Relaxed structures: Ge0.9375Sn0.0625/GaAs0.5Sb0.5 on In0.325Ga0.675As(110)

Each layer is strained to the substrate's lattice, and an alloy is one quasirandom cell.

Bulk GaAs0.5Sb0.5, strained in its (110) plane (8 As, 16 Ga and 8 Sb atoms), relaxed in r2SCAN+rVV10:
32
Lattice="8.1911 0 0 0 11.584 0 0 0 8.3927" pbc="T T T"
Ga 3.989 0.011 0.938
Ga 0.085 0.115 1.037
As 2.021 4.279 1.025
As 6.179 4.283 1.013
Ga 4.096 5.6 1.038
Ga 0.011 5.697 0.96
As 2.003 10.191 1.001
Sb 6.166 10.164 1.019
Ga 6.252 2.904 3.034
Ga 2.042 8.817 3.022
As 0.039 1.495 3.108
Sb 4.076 1.471 3.125
Ga 1.959 2.993 3.145
Sb 0.035 7.186 3.126
Sb 4.051 7.181 3.109
Ga 6.139 8.7 3.16
Ga 0.008 0.219 5.24
Ga 3.969 5.696 5.241
As 2.004 4.271 5.279
Sb 6.166 4.292 5.262
Sb 2.017 10.174 5.271
Sb 6.181 10.178 5.293
Ga 4.094 0.117 5.377
Ga 0.107 5.797 5.354
As 0.024 1.493 7.369
As 4.066 1.502 7.388
Ga 6.149 2.824 7.439
Ga 2.036 2.903 7.358
As 0.049 7.165 7.386
Sb 4.069 7.18 7.368
Ga 6.266 8.58 7.351
Ga 1.946 8.698 7.448

A superlattice of the two layers (16 As, 32 Ga, 60 Ge, 16 Sb and 4 Sn atoms), relaxed in r2SCAN:
128
Lattice="8.1911 0 0 0 11.584 0 0 0 32.8475" pbc="T T T"
Ge 6.167 10.162 0.949
Ge 0.003 0.022 1.04
Ge 6.159 4.346 1.015
Ge 2.038 4.35 0.951
Ge 0.015 5.773 1.005
Ge 2.025 10.176 1.006
Ge 4.092 11.561 1.015
Ge 4.088 5.704 1.122
Ge 4.08 1.538 2.943
Ge 0.017 7.287 2.939
Ge 6.144 8.667 2.901
Ge 0.018 1.544 3
Ge 6.141 2.93 3.021
Ge 2.051 2.957 2.962
Ge 4.083 7.284 3.006
Ge 2.05 8.747 3.02
Ge 8.189 5.756 4.874
Ge 0.09 0.114 5.008
Ge 4.012 0.16 4.969
Ge 2.066 4.382 4.983
Ge 6.123 4.381 5.009
Ge 4.095 5.849 5.021
Ge 2.075 10.232 5.01
Sn 6.124 10.222 4.986
Ge 0.018 1.533 7.028
Ge 4.079 1.539 7.015
Ge 6.145 2.947 7.029
Ge 2.047 2.97 7.03
Sn 0.013 7.284 6.989
Ge 4.072 7.285 7.043
Ge 2.133 8.818 7.028
Ge 6.047 8.734 7.1
Ge 0.001 0.051 9.025
Ge 4.094 0.072 9.024
Ge 2.058 4.38 9.047
Ge 4.076 5.817 9.027
Ge 2.063 10.226 9.047
Ge 6.127 10.215 9.036
Ge 6.13 4.381 9.051
Ge 0.014 5.747 9.079
Ge 6.145 8.669 10.946
Ge 0.013 1.524 11.029
Ge 4.081 1.531 11.002
Ge 2.061 2.936 11.028
Ge 6.127 2.924 11.046
Ge 0.012 7.276 10.989
Ge 4.084 7.29 10.997
Ge 2.05 8.74 11.035
Ge 0.001 5.779 12.931
Ge 4.013 0.16 13.019
Ge 2.059 4.413 13.015
Ge 6.125 4.405 13.026
Ge 4.085 5.862 13.008
Ge 2.072 10.24 13.032
Sn 6.128 10.223 13.038
Ge 0.09 0.125 13.063
Ge 6.147 2.896 15.003
Ge 2.046 2.958 15.03
Ge 2.121 8.771 15.022
Ge 0.038 1.531 15.086
Ge 4.061 1.531 15.06
Sn 0.031 7.209 15.096
Ge 4.05 7.214 15.074
Ge 6.05 8.609 15.062
Ga 3.997 0.055 17.011
Ga 4.082 5.676 16.983
Ga 0.098 0.099 17.083
As 2.055 4.256 17.142
As 6.138 4.256 17.067
Ga 0.011 5.612 17.108
As 2.051 10.171 17.062
Sb 6.14 10.161 17.153
Ga 6.236 2.84 19.088
Ga 2.049 8.751 19.071
As 0.037 1.435 19.187
Ga 1.972 2.923 19.241
Sb 0.041 7.118 19.249
Sb 4.055 7.116 19.164
Sb 4.076 1.407 19.251
Ga 6.141 8.629 19.252
Ga 0.006 0.169 21.323
Sb 6.174 4.238 21.319
Ga 3.972 5.635 21.307
Sb 2.01 10.114 21.324
As 2.002 4.217 21.364
Sb 6.186 10.117 21.377
Ga 4.094 0.043 21.484
Ga 0.11 5.746 21.472
Ga 2.038 2.842 23.435
Sb 4.069 7.122 23.436
Ga 6.266 8.522 23.432
As 0.025 1.435 23.45
As 4.066 1.44 23.482
Ga 6.148 2.765 23.498
As 0.048 7.112 23.491
Ga 1.946 8.641 23.505
Ga 0.009 5.638 25.444
Ga 3.989 11.537 25.427
Ga 0.087 0.052 25.506
As 2.021 4.225 25.484
As 6.176 4.226 25.465
Ga 4.094 5.545 25.506
As 2.006 10.128 25.455
Sb 6.165 10.104 25.49
Ga 6.25 2.845 27.48
Ga 2.044 8.757 27.477
As 0.041 1.442 27.567
Sb 4.07 1.424 27.604
Ga 1.955 2.946 27.597
Sb 0.039 7.124 27.607
Sb 4.049 7.113 27.593
Ga 6.138 8.629 27.621
Ga 0.006 0.163 29.694
As 1.999 4.203 29.738
Sb 6.171 4.213 29.717
Ga 3.978 5.62 29.734
Sb 2.014 10.116 29.718
Sb 6.183 10.123 29.737
Ga 4.095 0.051 29.843
Ga 0.097 5.735 29.835
As 0.008 1.441 31.831
Ga 2.043 2.874 31.842
As 0.023 7.175 31.833
Sb 4.087 7.192 31.821
As 4.086 1.439 31.863
Ga 6.145 2.821 31.942
Ga 1.947 8.69 31.926
Ga 6.26 8.661 31.887
